Relaxed point defects in Zr4Zn2N (Fd-3m)

Each is one defect in a periodic cell, named by the atoms that it adds and removes. Nearby atoms may have rearranged, and its site needn't be the most stable one. Unless it was free, the lattice is the bulk crystal's, which may come from another functional.

One N vacancy (N7Zn16Zr32), relaxed in r2SCAN:
55
Lattice="6.2212 0 6.2212 0 -6.2212 -6.2212 18.6635 18.6635 12.4423" pbc="T T T"
Zn 2.638 -3.583 -3.572
Zr 4.649 -3.844 -1.563
Zr 2.377 -1.572 -1.563
Zr 7.839 1.618 -0.738
Zn 6.666 -3.526 0.451
Zn 2.695 0.445 0.451
Zr 4.603 -1.618 0.738
Zr 7.825 -0.733 1.61
Zr 5.488 1.604 1.61
Zr 10.065 1.572 1.563
Zr 7.794 3.844 1.563
N 9.332 0 3.111
N 6.221 3.111 3.111
Zn 5.772 -0.449 3.552
Zn 9.804 3.583 3.572
Zn 11.984 5.763 3.561
Zr 7.793 1.572 3.835
Zr 13.992 7.771 3.826
Zr 10.839 0.733 4.611
Zr 6.954 4.617 4.611
Zn 11.998 3.526 5.77
Zn 9.747 5.776 5.77
Zr 6.244 0.023 6.215
Zr 9.332 3.111 6.221
Zr 12.419 6.198 6.227
Zr 15.553 9.332 6.221
Zn 15.08 6.683 6.677
Zn 12.905 8.858 6.677
Zr 17.955 7.78 7.775
Zr 14.001 11.734 7.775
Zr 10.87 4.649 8.607
Zr 17.114 10.892 8.616
Zn 12.891 6.67 8.891
Zn 15.104 8.883 8.872
Zn 19.122 12.901 8.882
Zr 15.552 6.231 9.331
Zr 12.452 9.331 9.331
N 18.663 9.332 9.332
N 15.553 12.442 9.332
Zr 17.117 8.626 10.884
Zr 14.847 10.895 10.884
Zr 19.372 10.884 10.889
Zr 17.105 13.151 10.889
Zr 20.214 13.993 11.733
Zn 22.247 11.98 11.986
Zn 18.201 16.026 11.986
N 15.565 9.344 12.449
N 18.663 12.442 12.442
N 21.762 15.541 12.435
Zr 17.113 10.892 13.151
Zr 22.48 13.989 14.001
Zr 20.21 16.259 14.001
Zr 24.875 15.554 15.554
Zr 21.775 18.654 15.554
Zn 22.223 16.001 16.013
